Relaxed surfaces of TiGaAl2 (P4/mmm)

Miller indices refer to the conventional cell with roughly a = 4.0 Å, c = 4.0 Å. A slab's termination, or an adsorbate's site, needn't be the most stable one. Unless it was free, the lattice is the bulk crystal's, which may come from another functional.

A (111) slab (8 Al, 4 Ga and 4 Ti atoms), relaxed in r2SCAN:
16
Lattice="5.5614 0 0 2.7484 4.8348 0 0 0 21.524" pbc="T T F"
Ga 4.095 2.383 7.149
Al 6.891 2.384 7.146
Al 5.478 4.813 7.146
Ti 8.256 4.803 7.485
Al 5.514 1.622 9.581
Al 4.135 3.992 9.581
Ga 6.881 4.003 9.597
Ti 2.731 1.589 9.702
Ti 5.514 3.208 11.822
Ga 1.364 0.794 11.927
Al 4.11 0.805 11.943
Al 2.731 3.175 11.943
Ti 8.299 4.829 14.039
Ga 4.15 2.415 14.375
Al 6.915 2.413 14.378
Al 5.516 4.819 14.378

A (111) slab with H added as an adsorbate (24 Al, 12 Ga, 1 H and 12 Ti atoms), relaxed in r2SCAN with the first 24 atoms held:
49
Lattice="8.3098 4.8348 0 -0.0645 9.6695 0 0 0 21.524" pbc="T T F"
Al 1.33 2.384 5.896
Ga 4.095 2.383 5.899
Al 5.478 4.813 5.896
Ga 1.282 7.217 5.899
Al 4.078 7.219 5.896
Ga 6.844 7.217 5.899
Al 2.665 9.648 5.896
Al 8.227 9.648 5.896
Al 6.827 12.053 5.896
Ti 2.694 4.803 6.235
Ti 8.256 4.803 6.235
Ti 5.443 9.638 6.235
Ga 1.32 4.003 8.347
Al 4.135 3.992 8.331
Ga 6.881 4.003 8.347
Al 2.701 6.457 8.331
Al 8.263 6.457 8.331
Al 1.322 8.827 8.331
Ga 4.068 8.838 8.347
Al 6.884 8.827 8.331
Al 5.45 11.291 8.331
Ti 2.731 1.589 8.452
Ti 5.48 6.424 8.452
Ti 8.228 11.259 8.452
Ti 5.529 3.217 10.6
Ti 2.701 8.046 10.585
Ti 8.265 8.041 10.585
Ga 1.362 0.793 10.68
Al 2.735 3.178 10.695
Al 1.298 5.639 10.693
Ga 4.099 5.635 10.654
Al 6.87 5.643 10.691
Al 5.479 8.011 10.693
Ga 6.86 10.448 10.654
Al 4.05 10.476 10.695
Al 8.236 12.853 10.691
Ti 2.745 4.834 12.789
Ti 8.275 4.815 12.816
Ti 5.494 9.667 12.789
Al 5.465 4.871 13.044
Al 6.871 12.013 13.044
Al 1.356 2.407 13.137
Ga 4.165 2.424 13.111
Al -0.026 4.805 13.143
Ga 1.363 7.236 13.121
Al 4.1 7.272 13.143
Ga 6.9 7.279 13.121
Al 2.698 9.659 13.137
H 6.908 4.019 13.919

A (111) slab with H added as an adsorbate (24 Al, 12 Ga, 1 H and 12 Ti atoms), relaxed in r2SCAN with the first 24 atoms held:
49
Lattice="8.3098 4.8348 0 -0.0645 9.6695 0 0 0 21.524" pbc="T T F"
Al 1.33 2.384 5.896
Ga 4.095 2.383 5.899
Al 5.478 4.813 5.896
Ga 1.282 7.217 5.899
Al 4.078 7.219 5.896
Ga 6.844 7.217 5.899
Al 2.665 9.648 5.896
Al 8.227 9.648 5.896
Al 6.827 12.053 5.896
Ti 2.694 4.803 6.235
Ti 8.256 4.803 6.235
Ti 5.443 9.638 6.235
Ga 1.32 4.003 8.347
Al 4.135 3.992 8.331
Ga 6.881 4.003 8.347
Al 2.701 6.457 8.331
Al 8.263 6.457 8.331
Al 1.322 8.827 8.331
Ga 4.068 8.838 8.347
Al 6.884 8.827 8.331
Al 5.45 11.291 8.331
Ti 2.731 1.589 8.452
Ti 5.48 6.424 8.452
Ti 8.228 11.259 8.452
Ti 5.504 3.203 10.582
Ti 2.703 8.05 10.591
Ti 8.269 8.041 10.591
Ga 1.375 0.799 10.678
Al 2.739 3.188 10.673
Al 1.3 5.647 10.692
Ga 4.12 5.634 10.68
Al 6.867 5.631 10.696
Al 5.488 8.011 10.691
Al 4.062 10.473 10.67
Ga 6.866 10.467 10.677
Al 8.223 12.858 10.695
Ti 0.036 0.021 12.805
Ti 2.744 4.824 12.786
Ti 5.485 9.676 12.783
Ga 4.141 2.411 13.098
Al 1.325 2.52 13.081
Al 5.536 4.815 13.138
Ga 1.345 7.225 13.105
Al 4.125 7.221 13.134
Ga 6.875 7.273 13.098
Al 2.779 9.582 13.076
Al 8.25 9.69 13.138
Al 6.851 12.107 13.133
H 1.387 0.834 13.885

A (111) slab with OH added as an adsorbate (24 Al, 12 Ga, 1 H, 1 O and 12 Ti atoms), relaxed in r2SCAN with the first 24 atoms held:
50
Lattice="8.3098 4.8348 0 -0.0645 9.6695 0 0 0 21.524" pbc="T T F"
Al 1.33 2.384 5.896
Ga 4.095 2.383 5.899
Al 5.478 4.813 5.896
Ga 1.282 7.217 5.899
Al 4.078 7.219 5.896
Ga 6.844 7.217 5.899
Al 2.665 9.648 5.896
Al 8.227 9.648 5.896
Al 6.827 12.053 5.896
Ti 2.694 4.803 6.235
Ti 8.256 4.803 6.235
Ti 5.443 9.638 6.235
Ga 1.32 4.003 8.347
Al 4.135 3.992 8.331
Ga 6.881 4.003 8.347
Al 2.701 6.457 8.331
Al 8.263 6.457 8.331
Al 1.322 8.827 8.331
Ga 4.068 8.838 8.347
Al 6.884 8.827 8.331
Al 5.45 11.291 8.331
Ti 2.731 1.589 8.452
Ti 5.48 6.424 8.452
Ti 8.228 11.259 8.452
Ti 5.528 3.216 10.612
Ga 4.095 5.635 10.648
Ti 2.7 8.046 10.582
Ti 8.264 8.04 10.583
Ga 6.858 10.444 10.648
Ga 1.373 0.799 10.661
Al 2.734 3.181 10.685
Al 1.296 5.643 10.692
Al 6.87 5.639 10.708
Al 5.482 8.008 10.692
Al 4.052 10.474 10.685
Al 8.233 12.855 10.708
Ti 0.027 0.016 12.796
Ti 2.739 4.831 12.775
Ti 5.489 9.663 12.775
Al 1.357 2.414 13.134
Ga 4.129 2.402 13.078
Al 5.436 4.86 13.054
Ga 1.366 7.228 13.082
Al 4.108 7.259 13.142
Ga 6.894 7.285 13.082
Al 2.705 9.656 13.134
Al 8.276 9.653 13.142
Al 6.847 11.994 13.055
O 6.736 13.625 14.132
H 6.801 13.662 15.093

A (111) slab with OH added as an adsorbate (24 Al, 12 Ga, 1 H, 1 O and 12 Ti atoms), relaxed in r2SCAN with the first 24 atoms held:
50
Lattice="8.3098 4.8348 0 -0.0645 9.6695 0 0 0 21.524" pbc="T T F"
Al 1.33 2.384 5.896
Ga 4.095 2.383 5.899
Al 5.478 4.813 5.896
Ga 1.282 7.217 5.899
Al 4.078 7.219 5.896
Ga 6.844 7.217 5.899
Al 2.665 9.648 5.896
Al 8.227 9.648 5.896
Al 6.827 12.053 5.896
Ti 2.694 4.803 6.235
Ti 8.256 4.803 6.235
Ti 5.443 9.638 6.235
Ga 1.32 4.003 8.347
Al 4.135 3.992 8.331
Ga 6.881 4.003 8.347
Al 2.701 6.457 8.331
Al 8.263 6.457 8.331
Al 1.322 8.827 8.331
Ga 4.068 8.838 8.347
Al 6.884 8.827 8.331
Al 5.45 11.291 8.331
Ti 2.731 1.589 8.452
Ti 5.48 6.424 8.452
Ti 8.228 11.259 8.452
Ti 2.705 8.045 10.581
Ti 8.263 8.058 10.597
Ti 5.463 12.87 10.597
Ga 1.365 0.799 10.666
Al 2.741 3.177 10.696
Al 1.311 5.646 10.674
Ga 4.117 5.627 10.666
Al 6.865 5.647 10.696
Al 5.479 8.013 10.679
Al 4.048 10.473 10.679
Ga 6.868 10.467 10.693
Al 8.24 12.854 10.674
Ti 2.752 4.849 12.777
Ti 5.459 9.647 12.772
Ti -0.05 9.665 12.777
Al 1.381 2.394 13.146
Ga 4.132 2.441 13.103
Al 0.089 4.749 13.08
Al 5.513 4.852 13.146
Ga 6.913 7.22 13.103
Ga 1.38 7.274 13.072
Al 4.115 7.266 13.117
Al 2.725 9.656 13.117
Al 6.857 12.234 13.081
O 7.031 10.561 14.06
H 6.958 10.52 15.023
